Relaxed crystal structures

GdGaI (P-3m1), relaxed in r2SCAN+rVV10:
{"group": "P-3m1", "cell": {"a": 4.187, "c": 11.52}, "sites": [["Gd", "2c", 0, 0, 0.1763], ["Ga", "2d", "1/3", "2/3", 0.0279], ["I", "2d", "1/3", "2/3", 0.6485]]}

YGeI (P-3m1), relaxed in r2SCAN+rVV10:
{"group": "P-3m1", "cell": {"a": 4.278, "c": 11.122}, "sites": [["Y", "2c", 0, 0, 0.1681], ["Ge", "2d", "1/3", "2/3", 0.0146], ["I", "2d", "1/3", "2/3", 0.6537]]}

YSiI (P-3m1), relaxed in r2SCAN+rVV10:
{"group": "P-3m1", "cell": {"a": 4.098, "c": 11.317}, "sites": [["Y", "2c", 0, 0, 0.1656], ["Si", "2d", "1/3", "2/3", 0.0083], ["I", "2d", "1/3", "2/3", 0.6534]]}

TaBO (P-3m1), relaxed in r2SCAN+rVV10:
{"group": "P-3m1", "cell": {"a": 3.039, "c": 7.981}, "sites": [["Ta", "2c", 0, 0, 0.2046], ["B", "2d", "1/3", "2/3", 0.0028], ["O", "2d", "1/3", "2/3", 0.6525]]}
